Relaxed structures: Fm-3m GeTe(100) on I-42m Cu2CdGeSe4(001)

2 cells of GeTe(100) on 1 of Cu2CdGeSe4(001), with [010] along [100]; the film is strained by −3.2% and −3.2% in the plane and +0.0% along its normal. The learned potential PET-MAD placed the film on the substrate, for up to three pairs of terminations. DFT then relaxed up to 6 Å on each side of the interface, with the rest of the substrate held and the rest of the film rigid, and the same atoms of each slab alone.

The strained slab of Fm-3m GeTe(100) alone (16 Ge and 16 Te atoms), relaxed in r2SCAN+rVV10:
32
Lattice="5.754 0 0 0 5.754 0 0 0 34.56" pbc="T T F"
Te 4.231 1.501 6.838
Te 1.354 4.378 6.838
Ge 1.228 1.608 7.078
Ge 4.105 4.485 7.078
Ge 4.142 1.568 9.693
Ge 1.265 4.445 9.693
Te 1.352 1.498 9.831
Te 4.229 4.375 9.831
Ge 1.32 1.522 12.82
Te 4.197 1.522 12.82
Te 1.32 4.399 12.82
Ge 4.197 4.399 12.82
Te 1.32 1.522 15.791
Ge 4.197 1.522 15.791
Ge 1.32 4.399 15.791
Te 4.197 4.399 15.791
Ge 1.32 1.522 18.762
Te 4.197 1.522 18.762
Te 1.32 4.399 18.762
Ge 4.197 4.399 18.762
Te 1.32 1.522 21.733
Ge 4.197 1.522 21.733
Ge 1.32 4.399 21.733
Te 4.197 4.399 21.733
Te 4.238 1.486 24.718
Te 1.361 4.363 24.718
Ge 1.282 1.543 24.856
Ge 4.159 4.42 24.856
Ge 4.106 1.605 27.496
Ge 1.229 4.482 27.496
Te 1.373 1.474 27.728
Te 4.25 4.351 27.728
